Relaxed structures: amorphous SiO2/HfO2 with an oxide layer of 75% Tm and 25% Pa

Each slab has the added oxide between SiO2 below and HfO2 above. Learned potentials melted, quenched and relaxed it. DFT then relaxed only its middle, for up to 12 steps.

A slab (Hf24O110Pa2Si24Tm6), relaxed in r2SCAN:
166
Lattice="10.5 0 0 0 10.5 0 0 0 29" pbc="T T F"
O 1.002 2.716 5.212
O 2.278 7.878 5.233
O 2.104 0.169 5.274
O 9.487 4.816 5.329
O 1.642 5.239 5.34
O 3.65 2.209 5.477
O 10.461 9.365 5.536
Si 2.14 1.703 5.826
Si 0.465 4.179 5.754
Si 1.547 9.244 5.815
O 4.192 6.049 5.919
Si 2.596 6.413 5.938
O 9.032 7.354 5.919
O 7.857 9.764 5.882
O 6.905 5.936 5.977
O 5.622 3.816 6.076
O 6.033 1.217 6.248
Si 8.516 5.862 6.19
Si 9.152 8.893 6.348
Si 4.952 2.414 6.424
Si 5.515 5.344 6.591
Si 6.982 0.121 6.95
O 0.287 3.91 7.344
O 1.738 9.137 7.419
O 2.01 1.713 7.462
O 2.138 6.531 7.493
O 8.753 5.523 7.754
O 6.092 9.52 7.78
O 8.085 0.843 7.934
O 4.447 2.524 7.975
O 9.304 9.105 7.983
O 5.449 5.414 8.227
O 3.814 0.083 8.342
Si 2.284 7.912 8.316
Si 9.769 4.477 8.444
Si 3.244 1.565 8.505
O 3.886 8.082 8.564
Si 4.805 9.402 8.751
Si 8.814 10.304 8.967
O 9.397 3.112 9.212
O 10.412 5.409 9.603
O 10.04 0.597 9.675
Si 5.735 5.251 9.807
O 1.548 7.882 9.76
O 2.759 2.069 9.924
O 6.999 4.251 10.162
O 7.809 9.927 10.156
O 5.231 9.605 10.284
Si 9.777 2.034 10.352
O 6.083 6.706 10.412
O 4.444 4.653 10.573
O 8.597 6.962 10.897
Si 9.768 5.878 11.009
Si 6.547 9.871 11.196
O 8.428 2.131 11.262
Si 1.69 7.479 11.332
O 0.543 2.318 11.355
Si 2.204 2.448 11.36
Si 7.789 3.645 11.446
O 3.041 6.63 11.552
Si 7.129 7.068 11.62
O 9.166 4.524 11.734
O 2.244 4.051 11.772
Si 3.531 5.113 11.843
O 0.495 6.486 11.84
O 6.848 8.573 12.109
O 6.307 0.57 12.212
O 1.583 8.806 12.246
O 2.864 1.605 12.509
O 6.88 3.434 12.74
O 7.007 6.129 12.878
O 4.191 4.971 13.273
Tm 7.152 1.58 13.766
Pa 0.439 3.463 13.858
Si 1.253 8.82 13.861
O 9.445 1.994 14.052
O 10.137 8.82 14.103
Tm 6.055 4.844 14.182
O 9.873 5.075 14.314
Tm 3.526 1.336 14.458
O 2.007 7.552 14.551
O 2.054 10.088 14.583
O 1.936 2.737 14.895
O 5.484 2.546 15.009
O 4.725 10.268 15.298
O 7.781 10.33 15.36
O 7.682 3.681 15.521
Hf 8.942 8.526 15.631
Tm 3.432 8.634 15.617
O 7.676 6.691 15.75
Tm 9.274 1.323 16.107
Hf 9.046 5.129 16.153
O 10.35 3.444 16.308
O 10.218 6.977 16.305
O 5.412 5.146 16.396
O 10.13 9.817 16.672
O 5.148 8.113 16.807
Hf 6.14 3.24 16.871
Tm 6.112 10.157 16.903
O 5.003 1.529 17.399
Hf 6.331 6.671 17.389
O 7.632 1.681 17.538
O 2.36 8.492 17.619
O 7.68 8.519 17.587
O 7.529 4.842 17.766
O 2.192 5.012 17.77
Hf 1.01 6.792 17.789
O 2.192 1.454 17.859
O 10.283 1.483 17.986
Hf 0.844 3.284 18.144
O 10.139 5.261 18.175
Hf 0.804 10.18 18.304
O 4.784 3.571 18.794
O 10.471 8.117 18.825
O 4.766 9.979 18.921
O 4.769 6.664 19.02
Pa 3.87 1.503 19.114
Hf 3.51 5.035 19.311
Hf 3.611 8.401 19.312
Hf 8.66 1.512 19.358
Hf 8.596 4.809 19.448
Hf 8.604 8.658 19.386
O 9.959 3.237 19.605
O 7.729 6.748 19.748
O 9.896 10.323 19.691
O 2.299 3.291 19.788
O 2.23 6.761 19.787
O 2.301 10.114 19.808
O 7.426 10.314 19.829
O 7.441 3.184 19.895
O 3.41 1.496 21.487
O 8.657 1.492 21.475
O 3.413 4.994 21.493
O 8.66 4.999 21.477
O 3.41 8.489 21.486
O 8.658 8.491 21.481
O 0.885 1.495 21.676
O 6.13 1.485 21.675
O 0.886 4.992 21.681
O 6.135 4.988 21.684
O 0.884 8.493 21.675
O 6.133 8.485 21.681
Hf 2.003 3.243 21.975
Hf 7.246 3.237 21.959
Hf 2.004 6.742 21.972
Hf 7.252 6.738 21.969
Hf 2.001 10.242 21.966
Hf 7.247 10.238 21.964
Hf 4.666 1.484 23.072
Hf 9.913 1.492 23.06
Hf 4.669 4.985 23.077
Hf 9.913 4.992 23.064
Hf 4.665 8.484 23.072
Hf 9.916 8.492 23.063
O 3.374 3.237 23.45
O 8.621 3.244 23.426
O 3.373 6.744 23.449
O 8.623 6.743 23.442
O 3.374 10.241 23.438
O 8.622 10.248 23.433
O 0.561 3.241 23.496
O 5.817 3.232 23.494
O 0.563 6.744 23.49
O 5.817 6.734 23.499
O 0.563 10.242 23.489
O 5.817 10.234 23.497

A slab (Hf24O110Pa2Si24Tm6), relaxed in r2SCAN:
166
Lattice="10.5 0 0 0 10.5 0 0 0 29" pbc="T T F"
O 3.56 4.599 5.078
O 1.228 3.155 5.281
O 6.222 5.467 5.332
O 5.62 2.829 5.405
O 1.014 5.761 5.431
O 0.452 0.403 5.676
Si 5.069 4.354 5.725
Si 2.032 4.522 5.73
O 8.871 6.285 5.746
O 6.392 0.08 5.789
O 6.923 8.059 5.854
O 0.21 8.219 5.936
Si 7.275 6.494 6.087
Si 0.953 1.858 6.242
Si 10.4 6.647 6.232
Si 6.131 1.59 6.356
Si 10.399 9.663 6.609
Si 7.186 9.444 6.668
O 8.786 9.761 6.779
O 2.431 1.623 6.852
O 7.603 1.926 6.916
O 10.278 2.245 7.296
O 4.848 4.446 7.332
O 2.263 4.556 7.342
O 5.017 1.381 7.51
O 8.531 4.134 7.671
O 7.056 6.276 7.679
Si 8.781 2.547 7.803
O 0.083 6.417 7.843
Si 3.51 1.493 8.044
O 0.661 9.747 8.054
O 6.623 9.384 8.203
Si 3.548 4.322 8.301
Si 7.683 5.137 8.61
O 3.064 0.186 8.853
O 3.448 2.837 8.948
O 8.647 1.869 9.248
Si 1.499 10.461 9.299
Si 10.369 6.223 9.416
O 3.383 5.322 9.569
O 8.864 5.696 9.607
O 0.712 1.337 9.676
O 6.562 4.773 9.706
Si 6.477 8.744 9.694
O 5.705 7.303 9.975
O 8.004 8.309 10.016
O 0.013 7.721 10.071
O 0.881 5.184 10.15
Si 9.717 1.369 10.354
O 5.909 9.86 10.649
Si 9.364 8.657 10.729
Si 6.125 5.95 10.772
O 1.636 9.785 10.801
O 9.481 10.268 10.767
Si 2.363 5.263 10.875
O 4.864 2.355 11.289
O 9.554 2.304 11.611
O 4.994 5.202 11.62
O 2.815 3.963 11.862
O 7.279 6.304 11.877
O 2.272 6.455 11.921
Si 4.465 3.703 11.972
Tm 5.006 0.396 12.124
O 9.341 8.062 12.282
Si 1.591 10.268 12.356
O 2.78 0.802 12.732
Si 8.282 6.96 12.919
O 6.724 1.436 13.13
O 4.32 9.052 13.143
O 0.322 0.563 13.179
O 1.32 8.961 13.267
Tm 0.908 6.896 13.413
Tm 8.917 1.71 13.475
O 5.037 3.602 13.56
O 9.319 5.874 13.568
Si 6.295 2.67 14.105
O 7.556 7.809 14.079
Tm 1.791 2.019 14.315
Si 4.051 8.073 14.334
O 7.725 3.426 14.423
O 4.999 6.677 14.457
O 10.371 2.932 14.557
O 2.652 7.344 14.734
Hf 0.184 9.751 14.901
O 1.029 5.411 15.078
Hf 9.462 4.578 15.168
Tm 3.372 5.264 15.238
O 9.069 0.325 15.361
O 5.74 1.914 15.418
O 3.096 3.141 15.502
O 0.045 7.872 15.479
O 1.704 0.219 15.62
O 4.595 8.782 15.758
Pa 6.521 7.406 15.858
O 7.807 5.744 16.218
O 5.052 4.713 16.567
O 7.265 9.164 16.718
Hf 4.6 2.706 16.79
Hf 0.832 6.619 16.855
O 10.007 5.014 17.063
Tm 3.158 9.777 17.052
O 2.811 5.788 17.344
Pa 8.127 0.422 17.481
O 3.295 1.359 17.573
O 9.158 2.191 17.775
O 1.916 8.176 17.75
O 6.209 1.762 17.958
O 6.142 6.922 18.035
O 9.605 7.251 18.066
Hf 8.276 5.685 18.321
Hf 4.561 5.452 18.398
O 9.814 10.02 18.379
O 4.12 3.531 18.846
O 4.492 9.068 18.771
O 6.52 4.579 19.003
O 7.56 9.555 19.405
O 2.295 10.21 19.39
Hf 2.764 1.608 19.46
O 9.343 4.61 19.535
Hf 9.609 2.75 19.649
Hf 6.092 8.277 19.615
Hf 9.49 8.461 19.616
Hf 6.063 2.75 19.669
Hf 2.625 8.284 19.654
O 0.892 1.995 20.112
O 4.261 6.834 20.062
O 7.905 7.039 20.061
O 7.863 1.882 20.17
O 0.821 7.487 20.175
O 4.542 1.473 20.276
O 2.615 3.013 21.822
O 6.117 3.017 21.819
O 9.609 3.019 21.823
O 2.631 8.262 21.815
O 6.124 8.266 21.815
O 9.617 8.267 21.822
O 2.619 0.487 22.011
O 6.123 0.49 22.01
O 9.621 0.489 22.014
O 2.623 5.735 22.015
O 6.123 5.737 22.018
O 9.623 5.741 22.025
Hf 0.87 1.603 22.305
Hf 4.371 1.604 22.3
Hf 7.871 1.608 22.302
Hf 0.875 6.85 22.305
Hf 4.375 6.853 22.302
Hf 7.871 6.856 22.307
Hf 2.621 4.267 23.408
Hf 6.12 4.267 23.407
Hf 9.618 4.268 23.412
Hf 2.625 9.515 23.4
Hf 6.124 9.518 23.4
Hf 9.622 9.52 23.405
O 0.873 0.162 23.831
O 4.372 0.166 23.825
O 7.874 0.169 23.828
O 0.865 2.971 23.778
O 4.37 2.973 23.775
O 7.864 2.975 23.78
O 0.875 5.413 23.837
O 4.369 5.416 23.833
O 7.87 5.418 23.837
O 0.88 8.221 23.772
O 4.378 8.224 23.773
O 7.869 8.226 23.779

A slab (Hf24O110Pa2Si24Tm6), relaxed in r2SCAN:
166
Lattice="10.5 0 0 0 10.5 0 0 0 29" pbc="T T F"
O 8.038 7.598 5.18
O 9.515 9.741 5.202
O 1.297 8.131 5.265
O 1.598 0.231 5.43
O 1.614 5.299 5.383
O 8.597 4.931 5.565
O 2.584 2.646 5.679
O 6.602 9.758 5.659
Si 8.099 9.102 5.81
Si 0.568 9.525 5.763
O 4.185 0.449 6.141
Si 8.619 6.443 6.144
Si 1.216 6.733 6.106
O 0.085 3.268 6.177
Si 1.607 3.85 6.187
Si 2.69 1.112 6.262
O 10.165 6.702 6.545
Si 9.147 3.828 6.641
O 7.977 2.748 6.807
Si 5.559 10.349 6.798
O 2.138 6.81 7.441
O 8.351 9.051 7.421
O 0.426 9.484 7.389
O 6.371 1.012 7.546
O 7.773 6.522 7.516
O 2.039 4.202 7.706
O 2.243 1.185 7.832
O 9.152 0.88 8.007
Si 7.746 1.691 8.002
O 5.19 9.317 8.03
O 9.245 4.48 8.149
Si 9.56 9.828 8.177
Si 2.451 5.575 8.454
Si 8.066 5.465 8.697
O 4.051 5.562 8.699
O 6.657 4.666 8.776
Si 2.388 0.889 9.407
O 7.588 2.366 9.443
Si 4.546 9.362 9.484
Si 5.348 5.228 9.614
O 3.933 0.355 9.691
O 1.361 5.635 9.688
O 9.537 9.348 9.698
O 3.594 8.077 9.762
O 8.987 6.097 9.928
O 1.402 10.208 9.988
O 5.769 6.636 10.312
O 2.303 2.077 10.457
Si 0.023 6.09 10.558
O 4.975 4.229 10.827
Si 0.262 9.225 10.752
O 0.521 7.638 10.938
O 5.362 9.14 10.915
Si 7.854 2.425 11.03
Si 4.645 7.6 11.004
O 9.396 2.387 11.438
O 6.859 1.207 11.529
Tm 0.781 1.443 11.847
O 7.303 3.767 11.8
Tm 4.419 1.158 11.919
O 0.026 5.354 11.999
O 0.028 9.944 12.146
O 3.875 7.018 12.232
Si 5.737 4.103 12.3
O 8.02 9.775 12.904
O 2.588 0.638 13
O 4.977 2.867 12.968
Si 7.159 0.592 13.064
O 2.777 4.528 13.245
O 5.917 5.457 13.15
Pa 1.903 6.489 13.257
O 2.095 8.604 13.279
O 0.831 2.745 13.425
O 5.612 0.399 13.549
Tm 9.466 3.902 13.509
O 8.019 1.799 13.805
O 7.687 7.394 14.025
Si 2.063 9.997 14.1
Si 1.888 3.641 14.285
Si 6.921 6.005 14.34
Pa 9.236 8.821 14.43
O 0.092 7.21 14.459
O 8.01 4.883 14.629
O 0.838 4.833 14.781
O 0.674 10.133 14.97
O 2.689 6.654 15.165
O 3.234 9.98 15.202
Tm 4.553 1.248 15.337
O 2.597 2.732 15.41
O 8.304 10.25 15.52
O 5.908 6.417 15.594
O 9.83 2.949 15.721
Tm 4.182 8.101 15.74
Hf 8.239 1.722 15.828
O 6.324 2.51 15.919
O 5.576 9.698 16.011
Tm 0.88 6.451 16.506
O 10.009 8.275 16.913
Hf 0.8 2.668 17.131
O 9.946 0.93 17.244
O 2.193 8.234 17.261
O 2.011 1.036 17.441
O 4.793 1.218 17.495
O 1.678 4.502 17.486
O 7.457 4.508 17.512
O 7.345 8.084 17.533
Hf 0.784 9.825 17.471
Hf 6.304 6.239 17.579
O 7.372 1.11 17.694
O 4.774 7.602 17.8
Hf 6.129 9.872 17.845
Hf 6.011 2.942 17.943
O 4.862 4.815 17.913
O 9.86 6.186 18.488
O 9.89 2.959 18.691
Hf 8.862 8.002 18.807
Hf 8.866 1.002 19.037
Hf 3.385 1.093 18.986
Hf 3.126 4.431 18.957
Hf 8.761 4.59 19.033
Hf 3.263 8.178 19.008
O 9.993 9.721 19.086
O 4.579 9.816 19.142
O 4.501 2.816 19.307
O 2.029 2.74 19.447
O 7.39 6.307 19.447
O 2.052 9.814 19.395
O 7.398 2.835 19.51
O 2.482 6.325 19.455
O 7.511 9.823 19.482
O 3.333 1.057 21.112
O 8.584 1.056 21.116
O 3.331 4.556 21.114
O 8.583 4.556 21.118
O 3.333 8.056 21.11
O 8.585 8.055 21.116
O 0.805 1.056 21.304
O 6.055 1.056 21.308
O 0.803 4.557 21.308
O 6.053 4.554 21.308
O 0.804 8.057 21.307
O 6.057 8.055 21.307
Hf 1.919 2.808 21.595
Hf 7.171 2.807 21.6
Hf 1.919 6.308 21.594
Hf 7.17 6.304 21.598
Hf 1.92 9.806 21.593
Hf 7.171 9.806 21.598
Hf 4.583 1.054 22.698
Hf 9.836 1.055 22.699
Hf 4.582 4.554 22.698
Hf 9.833 4.556 22.702
Hf 4.583 8.055 22.695
Hf 9.834 8.056 22.7
O 0.481 2.804 23.122
O 3.288 2.808 23.07
O 5.73 2.805 23.125
O 8.54 2.808 23.075
O 0.48 6.306 23.123
O 3.287 6.311 23.069
O 5.728 6.304 23.12
O 8.538 6.307 23.074
O 0.482 9.806 23.12
O 3.289 9.809 23.067
O 5.73 9.804 23.12
O 8.539 9.809 23.073

A slab (Hf24O110Pa2Si24Tm6), relaxed in r2SCAN:
166
Lattice="10.5 0 0 0 10.5 0 0 0 29" pbc="T T F"
O 6.117 7.909 5.141
O 3.55 8.438 5.08
O 8.722 7.001 5.312
O 0.806 8.001 5.274
O 2.307 5.9 5.521
O 5.354 0.035 5.739
Si 2.321 7.546 5.702
O 6.654 5.325 5.782
Si 4.986 8.916 5.766
Si 7.18 6.887 5.872
O 6.625 2.439 6.143
Si 10.06 7.42 6.178
O 7.717 10.283 6.607
Si 6.469 0.862 6.664
O 0.992 3.598 6.715
Si 6.401 3.985 6.724
Si 1.484 5.181 6.769
O 0.138 6.085 6.939
O 9.618 8.591 7.23
O 4.889 4.062 7.294
O 2.421 7.739 7.316
O 7.299 7.582 7.357
O 4.834 8.659 7.373
Si 8.091 9.01 7.595
O 7.447 4.266 7.924
Si 1.266 2.675 8.05
O 2.571 5.163 7.995
O 0.709 1.144 8.162
O 2.889 2.609 8.241
Si 3.432 8.661 8.167
O 2.777 10.134 8.159
O 6.251 1.048 8.288
Si 3.678 4.028 8.361
Si 1.523 0.071 9.055
O 7.71 9.463 9.091
O 0.665 3.398 9.365
O 0.599 9.335 9.442
Si 7.334 4.69 9.5
Si 6.777 0.196 9.575
O 3.621 8.114 9.64
O 4.066 4.187 9.908
O 8.74 5.226 10.013
O 6.123 5.664 9.989
O 7.108 3.307 10.32
O 9.999 7.307 10.397
O 5.495 10.242 10.42
O 2.091 0.607 10.467
O 7.797 0.916 10.654
Si 0.307 8.612 10.868
Si 0.528 3.418 10.972
Si 4.863 5.145 10.953
Si 9.676 5.934 11.122
Si 3.268 7.819 11.178
Si 8.008 2.435 11.299
O 9.61 2.669 11.311
O 0.45 4.966 11.398
O 3.903 6.368 11.456
O 1.707 8.017 11.494
O 1.777 2.753 11.79
Si 2.438 1.265 11.883
O 9.972 9.522 11.855
Si 4.952 10.219 11.962
O 4.048 1.087 12.135
O 4.035 8.883 12.141
O 5.331 4.421 12.278
O 9.007 6.209 12.556
O 7.491 2.262 12.816
Tm 8.38 10.489 12.752
O 6.164 9.95 12.976
O 1.782 0.489 13.136
O 9.831 0.951 14.027
Tm 6.291 3.781 14
Si 8.839 5.683 14.108
O 7.171 5.757 14.195
Tm 6.233 7.731 14.202
O 8.148 8.952 14.159
O 9.348 4.189 14.346
Si 0.852 0.511 14.442
O 9.507 6.762 15.133
O 4.357 7.226 15.101
O 0.995 9.655 15.36
O 3.736 0.522 15.463
O 4.607 3.866 15.481
O 1.222 1.65 15.575
Tm 9.38 2.487 15.621
O 7.315 3.287 15.918
Pa 9.095 8.688 15.939
Tm 3.28 8.995 15.999
O 6.98 7.806 16.132
Hf 3.356 2.285 16.162
Hf 3.463 5.676 16.221
O 2.161 4.058 16.34
O 2.102 7.176 16.409
O 9.336 0.299 16.492
Hf 0.703 0.394 17.494
O 4.898 2.079 17.637
O 5.081 5.78 17.557
O 10.286 2.477 17.655
O 10.366 8.773 17.734
O 4.975 9.046 17.709
Pa 6.426 3.833 17.758
O 2.301 9.39 17.947
O 2.318 1.921 17.963
O 0.07 5.614 17.995
O 7.685 5.682 17.971
O 7.781 9.079 18.046
O 7.63 2.07 18.088
Hf 6.47 7.426 18.132
Tm 6.424 0.298 18.226
O 2.629 5.593 18.215
Hf 1.215 3.907 18.284
Hf 1.254 7.29 18.303
O 10.262 0.388 19.275
Hf 3.726 1.996 19.53
Hf 9.072 2.161 19.503
O 5.037 3.891 19.474
Hf 9.102 5.609 19.511
Hf 3.746 9.224 19.473
Hf 4.027 5.66 19.614
O 5.045 7.387 19.65
Hf 9.133 9.101 19.563
O 4.994 0.369 19.711
O 10.269 3.848 19.786
O 10.261 7.37 19.803
O 2.492 3.752 19.942
O 7.749 3.892 19.89
O 7.721 7.375 19.922
O 2.508 7.456 19.931
O 7.808 0.337 20
O 2.54 0.385 20.059
O 3.646 2.125 21.633
O 8.895 2.123 21.631
O 3.647 5.614 21.631
O 8.896 5.62 21.631
O 3.65 9.115 21.627
O 8.902 9.117 21.631
O 1.116 2.118 21.822
O 6.367 2.119 21.825
O 1.117 5.617 21.822
O 6.368 5.617 21.828
O 1.122 9.118 21.83
O 6.372 9.116 21.82
Hf 2.233 0.369 22.112
Hf 7.485 0.369 22.108
Hf 2.237 3.869 22.114
Hf 7.485 3.869 22.114
Hf 2.236 7.366 22.109
Hf 7.488 7.367 22.113
Hf 4.898 2.118 23.218
Hf 10.147 2.118 23.216
Hf 4.899 5.616 23.219
Hf 10.15 5.617 23.217
Hf 4.901 9.115 23.211
Hf 10.149 9.117 23.218
O 0.792 0.369 23.641
O 3.602 0.37 23.583
O 6.043 0.365 23.633
O 8.85 0.371 23.584
O 0.797 3.865 23.64
O 3.603 3.875 23.592
O 6.047 3.864 23.643
O 8.854 3.875 23.589
O 0.798 7.365 23.639
O 3.606 7.368 23.582
O 6.048 7.369 23.64
O 8.856 7.37 23.588

A slab (Hf24O110Pa2Si24Tm6), relaxed in r2SCAN:
166
Lattice="10.5 0 0 0 10.5 0 0 0 29" pbc="T T F"
O 10.174 3.996 5.085
O 0.719 6.55 5.152
O 10.313 9.225 5.245
O 7.575 3.194 5.386
O 9.475 1.37 5.476
O 2.319 4.42 5.463
O 6.128 1.006 5.562
O 4.923 3.544 5.737
Si 0.816 5 5.717
Si 9.132 2.937 5.793
Si 0.765 8.012 5.856
O 2.261 8.677 5.916
O 4.152 6.164 6.005
Si 10.264 0.127 6.13
Si 6.217 2.586 6.064
O 5.412 8.695 6.139
Si 3.755 4.588 6.236
O 3.888 0.28 6.316
O 1.303 0.606 6.346
Si 5.433 10.312 6.457
Si 2.505 10.096 6.718
Si 4.936 7.294 6.882
O 0.504 5.069 7.315
O 6.242 6.45 7.329
O 9.269 3.171 7.397
O 0.287 7.834 7.4
O 9.679 10.195 7.592
O 6.409 2.52 7.689
O 3.454 4.271 7.8
O 8.171 8.088 7.75
O 6.099 10.469 7.94
Si 9.75 4.507 8.182
O 4.032 7.667 8.186
Si 9.619 8.668 8.15
O 8.523 5.543 8.308
Si 7.463 6.754 8.322
O 2.544 9.824 8.31
Si 6.594 1.3 8.75
Si 3.436 8.827 9.221
Si 3.261 4.215 9.387
O 7.98 0.993 9.473
O 2.146 3.043 9.552
O 10.219 4.131 9.704
O 9.621 8.48 9.728
O 6.841 6.713 9.763
O 4.458 9.798 10.036
O 5.564 1.633 10.054
O 10.42 1.563 10.14
O 2.791 5.571 10.134
O 4.628 3.953 10.18
Si 0.733 2.945 10.316
O 7.293 3.733 10.323
O 2.669 8.049 10.418
Si 8.977 1.101 10.785
Si 5.904 3.21 10.802
Si 4.655 0.51 11.087
Si 3.33 6.744 11.128
Si 6.561 6.903 11.328
O 4.918 6.977 11.345
Si 9.033 8.617 11.254
O 9.12 10.198 11.54
O 7.453 8.248 11.59
O 3.444 1.347 11.676
O 0.864 3.347 11.855
Tm 8.81 4.221 11.853
O 8.468 2.061 11.96
O 9.993 7.701 12.103
O 5.787 0.146 12.175
O 7.068 5.675 12.243
O 5.707 2.981 12.397
O 2.773 6.469 12.65
Tm 2.464 2.656 13.065
O 10.204 5.444 13.305
Tm 0.908 7.453 13.591
O 2.287 9.25 13.628
Pa 6.649 1.158 13.835
O 8.125 3.795 13.818
Tm 6.052 4.6 13.936
O 3.542 4.356 14.039
O 1.382 1.304 14.127
Si 3.512 5.999 14.17
O 5.042 6.47 14.319
O 10.373 9.448 14.364
Si 1.286 10.248 14.461
O 5.247 10.486 14.891
O 7.818 10.366 15.048
O 5.944 2.67 15.092
Pa 9.308 5.032 15.053
O 7.818 7.091 15.129
O 2.556 6.821 15.19
Tm 3.671 9.02 15.414
O 0.45 3.708 15.574
O 10.396 7.002 15.603
Hf 8.892 8.727 15.569
O 7.167 4.853 15.938
O 1.793 9.964 16.028
Hf 6.505 6.759 16.779
O 4.907 7.88 16.837
Hf 6.25 3.276 17.019
Tm 6.2 10.458 17.03
O 7.565 1.728 17.099
O 7.556 8.679 17.141
O 4.943 1.838 17.306
O 3.958 10.105 17.272
O 10.137 1.558 17.425
O 5.142 5.094 17.37
O 9.814 5.097 17.371
O 10.134 8.84 17.368
Hf 0.716 3.354 17.476
Hf 0.733 6.762 17.498
Hf 0.998 0.073 17.834
O 2.109 1.936 17.817
O 1.933 5.003 17.957
O 2.336 7.609 18.159
O 7.564 6.692 18.588
Hf 3.783 1.419 18.843
Hf 8.654 1.643 18.823
O 7.452 3.578 18.763
Hf 3.796 5.223 18.815
Hf 3.819 8.741 18.839
Hf 8.705 8.752 18.899
Hf 8.682 5.102 19.032
O 7.607 10.412 18.965
O 2.361 10.261 19.222
O 4.446 3.423 19.346
O 10.086 3.399 19.337
O 10.144 6.901 19.279
O 4.724 6.927 19.428
O 10.076 10.377 19.394
O 5.029 10.403 19.479
O 3.666 1.664 21.03
O 8.917 1.666 21.035
O 3.657 5.15 21.033
O 8.907 5.15 21.035
O 3.664 8.654 21.032
O 8.916 8.654 21.033
O 0.94 1.656 21.225
O 6.191 1.659 21.227
O 0.934 5.152 21.229
O 6.183 5.158 21.234
O 0.941 8.651 21.221
O 6.187 8.655 21.228
Hf 5.07 3.407 21.52
Hf 10.317 3.403 21.52
Hf 5.07 6.906 21.52
Hf 10.322 6.902 21.517
Hf 5.076 10.409 21.516
Hf 10.327 10.403 21.515
Hf 2.408 1.655 22.612
Hf 7.659 1.659 22.617
Hf 2.403 5.151 22.616
Hf 7.654 5.156 22.62
Hf 2.407 8.651 22.612
Hf 7.657 8.655 22.614
O 1.253 3.402 23.046
O 3.694 3.404 22.991
O 6.503 3.407 23.049
O 8.944 3.407 22.996
O 1.255 6.904 23.045
O 3.695 6.903 22.987
O 6.505 6.91 23.05
O 8.947 6.904 22.985
O 1.259 10.401 23.04
O 3.698 10.407 22.981
O 6.51 10.407 23.043
O 8.95 10.408 22.981
